Relaxed structures from a DFT study of SiF2CH3 adsorbed on Ru(0001)

They can include metastable forms and reference structures, such as a clean host or a free molecule. Learned potentials proposed many of the starting structures, and made any amorphous part.

A slab (CF2H3Ru64Si), relaxed in rev-vdW-DF2 with the first 32 atoms held:
71
Lattice="10.8425 0 0 -5.4212 9.3898 0 0 0 25" pbc="T T F"
Ru 0 1.565 6
Ru 2.711 1.565 6
Ru 5.421 1.565 6
Ru 8.132 1.565 6
Ru -1.355 3.912 6
Ru 1.355 3.912 6
Ru 4.066 3.912 6
Ru 6.777 3.912 6
Ru -2.711 6.26 6
Ru 0 6.26 6
Ru 2.711 6.26 6
Ru 5.421 6.26 6
Ru -4.066 8.607 6
Ru -1.355 8.607 6
Ru 1.355 8.607 6
Ru 4.066 8.607 6
Ru 1.355 0.783 8.138
Ru 4.066 0.783 8.138
Ru 6.777 0.783 8.138
Ru 9.487 0.783 8.138
Ru 0 3.13 8.138
Ru 2.711 3.13 8.138
Ru 5.421 3.13 8.138
Ru 8.132 3.13 8.138
Ru -1.355 5.477 8.138
Ru 1.355 5.477 8.138
Ru 4.066 5.477 8.138
Ru 6.777 5.477 8.138
Ru -2.711 7.825 8.138
Ru 0 7.825 8.138
Ru 2.711 7.825 8.138
Ru 5.421 7.825 8.138
Ru 5.428 6.25 10.245
Ru 4.067 8.606 10.243
Ru 0.005 1.56 10.271
Ru 2.719 1.562 10.279
Ru 5.423 1.558 10.275
Ru 8.139 1.566 10.274
Ru -1.346 3.91 10.271
Ru 1.364 3.909 10.267
Ru 4.071 3.908 10.273
Ru 6.788 3.905 10.274
Ru -2.706 6.256 10.271
Ru 0.008 6.257 10.267
Ru 2.721 6.257 10.263
Ru -4.062 8.602 10.276
Ru -1.346 8.604 10.28
Ru 1.359 8.601 10.274
Ru 4.091 0.794 12.332
Ru 6.779 0.78 12.332
Ru 9.471 0.781 12.325
Ru 0 3.141 12.326
Ru 2.723 3.143 12.331
Ru 5.424 3.128 12.334
Ru 8.139 3.131 12.334
Ru -1.343 5.467 12.325
Ru 1.359 5.478 12.332
Ru 4.072 5.481 12.33
Ru 6.771 5.455 12.324
Ru 0.022 7.822 12.331
Ru 2.721 7.823 12.329
Ru 1.36 0.814 12.352
Ru -2.68 7.808 12.353
Ru 5.426 7.823 12.369
Si -4.632 8.262 14.566
F 1.075 0.5 14.802
F -3.058 7.732 14.773
H 5.221 6.601 16.092
C 5.314 7.696 16.096
H 4.303 8.126 16.122
H 5.864 8.009 16.997

A slab (CF2H3Ru64Si), relaxed in rev-vdW-DF2 with the first 32 atoms held:
71
Lattice="10.8425 0 0 -5.4212 9.3898 0 0 0 25" pbc="T T F"
Ru 0 1.565 6
Ru 2.711 1.565 6
Ru 5.421 1.565 6
Ru 8.132 1.565 6
Ru -1.355 3.912 6
Ru 1.355 3.912 6
Ru 4.066 3.912 6
Ru 6.777 3.912 6
Ru -2.711 6.26 6
Ru 0 6.26 6
Ru 2.711 6.26 6
Ru 5.421 6.26 6
Ru -4.066 8.607 6
Ru -1.355 8.607 6
Ru 1.355 8.607 6
Ru 4.066 8.607 6
Ru 1.355 0.783 8.138
Ru 4.066 0.783 8.138
Ru 6.777 0.783 8.138
Ru 9.487 0.783 8.138
Ru 0 3.13 8.138
Ru 2.711 3.13 8.138
Ru 5.421 3.13 8.138
Ru 8.132 3.13 8.138
Ru -1.355 5.477 8.138
Ru 1.355 5.477 8.138
Ru 4.066 5.477 8.138
Ru 6.777 5.477 8.138
Ru -2.711 7.825 8.138
Ru 0 7.825 8.138
Ru 2.711 7.825 8.138
Ru 5.421 7.825 8.138
Ru 8.137 1.555 10.244
Ru -1.344 3.913 10.244
Ru 0.004 1.563 10.265
Ru 2.716 1.562 10.266
Ru 5.43 1.561 10.271
Ru 1.366 3.908 10.274
Ru 4.069 3.908 10.279
Ru 6.786 3.907 10.276
Ru -2.703 6.255 10.271
Ru 0.007 6.26 10.271
Ru 2.723 6.253 10.277
Ru 5.427 6.259 10.279
Ru -4.061 8.604 10.266
Ru -1.352 8.605 10.271
Ru 1.359 8.602 10.271
Ru 4.075 8.601 10.274
Ru 1.355 0.783 12.332
Ru 4.059 0.772 12.326
Ru 6.787 0.761 12.324
Ru 9.487 0.788 12.328
Ru -0.005 3.128 12.328
Ru 2.695 3.128 12.331
Ru -1.332 5.48 12.324
Ru 1.359 5.474 12.333
Ru 4.048 5.488 12.33
Ru -2.704 7.837 12.326
Ru 0 7.825 12.332
Ru 2.715 7.823 12.333
Ru 5.415 7.839 12.331
Ru 5.395 3.113 12.353
Ru 8.137 3.127 12.37
Ru 6.778 5.509 12.353
Si 7.351 3.583 14.562
F 5.788 3.032 14.785
F 7.043 5.211 14.783
H 8.383 1.964 16.108
C 8.267 3.057 16.095
H -1.574 3.509 16.108
H 7.715 3.373 16.994

A slab (CF2H3Ru64Si), relaxed in rev-vdW-DF2 with the first 32 atoms held:
71
Lattice="10.8425 0 0 -5.4212 9.3898 0 0 0 25" pbc="T T F"
Ru 0 1.565 6
Ru 2.711 1.565 6
Ru 5.421 1.565 6
Ru 8.132 1.565 6
Ru -1.355 3.912 6
Ru 1.355 3.912 6
Ru 4.066 3.912 6
Ru 6.777 3.912 6
Ru -2.711 6.26 6
Ru 0 6.26 6
Ru 2.711 6.26 6
Ru 5.421 6.26 6
Ru -4.066 8.607 6
Ru -1.355 8.607 6
Ru 1.355 8.607 6
Ru 4.066 8.607 6
Ru 1.355 0.783 8.138
Ru 4.066 0.783 8.138
Ru 6.777 0.783 8.138
Ru 9.487 0.783 8.138
Ru 0 3.13 8.138
Ru 2.711 3.13 8.138
Ru 5.421 3.13 8.138
Ru 8.132 3.13 8.138
Ru -1.355 5.477 8.138
Ru 1.355 5.477 8.138
Ru 4.066 5.477 8.138
Ru 6.777 5.477 8.138
Ru -2.711 7.825 8.138
Ru 0 7.825 8.138
Ru 2.711 7.825 8.138
Ru 5.421 7.825 8.138
Ru 5.428 1.555 10.246
Ru 4.067 3.911 10.243
Ru 0.008 1.562 10.267
Ru 2.721 1.563 10.263
Ru 8.136 1.562 10.271
Ru -1.346 3.909 10.28
Ru 1.359 3.907 10.274
Ru 6.78 3.908 10.276
Ru -2.702 6.257 10.279
Ru 0.002 6.253 10.275
Ru 2.718 6.261 10.274
Ru 5.426 6.255 10.271
Ru -4.057 8.604 10.266
Ru -1.35 8.603 10.273
Ru 1.367 8.6 10.274
Ru 4.076 8.605 10.271
Ru 1.359 0.783 12.333
Ru 4.072 0.787 12.33
Ru 6.771 0.761 12.324
Ru 9.5 0.772 12.325
Ru 0.022 3.128 12.331
Ru 2.721 3.128 12.329
Ru -1.329 5.489 12.332
Ru 1.358 5.475 12.332
Ru 4.05 5.476 12.325
Ru -2.698 7.839 12.331
Ru 0.003 7.823 12.334
Ru 2.718 7.826 12.334
Ru 5.422 7.836 12.326
Ru 5.426 3.129 12.37
Ru 8.163 3.113 12.352
Ru 6.781 5.51 12.352
Si 6.21 3.574 14.565
F 7.781 3.037 14.774
F 6.507 5.202 14.796
H 5.204 1.935 16.109
C 5.308 3.03 16.099
H 4.301 3.47 16.116
H 5.857 3.35 16.998

A slab (CF2H3Ru64Si), relaxed in rev-vdW-DF2 with the first 32 atoms held:
71
Lattice="10.8425 0 0 -5.4212 9.3898 0 0 0 25" pbc="T T F"
Ru 0 1.565 6
Ru 2.711 1.565 6
Ru 5.421 1.565 6
Ru 8.132 1.565 6
Ru -1.355 3.912 6
Ru 1.355 3.912 6
Ru 4.066 3.912 6
Ru 6.777 3.912 6
Ru -2.711 6.26 6
Ru 0 6.26 6
Ru 2.711 6.26 6
Ru 5.421 6.26 6
Ru -4.066 8.607 6
Ru -1.355 8.607 6
Ru 1.355 8.607 6
Ru 4.066 8.607 6
Ru 1.355 0.783 8.138
Ru 4.066 0.783 8.138
Ru 6.777 0.783 8.138
Ru 9.487 0.783 8.138
Ru 0 3.13 8.138
Ru 2.711 3.13 8.138
Ru 5.421 3.13 8.138
Ru 8.132 3.13 8.138
Ru -1.355 5.477 8.138
Ru 1.355 5.477 8.138
Ru 4.066 5.477 8.138
Ru 6.777 5.477 8.138
Ru -2.711 7.825 8.138
Ru 0 7.825 8.138
Ru 2.711 7.825 8.138
Ru 5.421 7.825 8.138
Ru 8.147 1.568 10.237
Ru 0.012 1.559 10.275
Ru 2.709 1.559 10.276
Ru 5.429 1.561 10.265
Ru -1.349 3.912 10.273
Ru 1.365 3.911 10.277
Ru 4.074 3.909 10.269
Ru 6.782 3.903 10.268
Ru -2.704 6.259 10.268
Ru 0.002 6.251 10.275
Ru 2.717 6.256 10.27
Ru 5.426 6.255 10.268
Ru -4.056 8.602 10.268
Ru -1.35 8.603 10.282
Ru 1.362 8.603 10.264
Ru 4.066 8.605 10.268
Ru 1.339 0.776 12.332
Ru 4.045 0.804 12.349
Ru 9.483 0.779 12.326
Ru 0.005 3.128 12.333
Ru 2.707 3.138 12.327
Ru 5.433 3.147 12.331
Ru 8.13 3.124 12.328
Ru -1.365 5.46 12.331
Ru 1.363 5.465 12.329
Ru 4.066 5.474 12.332
Ru 6.777 5.477 12.331
Ru -2.73 7.809 12.329
Ru 0.009 7.79 12.349
Ru 2.734 7.821 12.331
Ru 5.423 7.822 12.331
Ru 6.778 0.777 12.37
Si 5.987 0.328 14.565
F 4.421 0.87 14.785
F 0.268 8.089 14.794
H 7.909 0.431 16.109
C 6.901 0.87 16.093
H 7.004 1.965 16.104
H 6.353 0.549 16.993
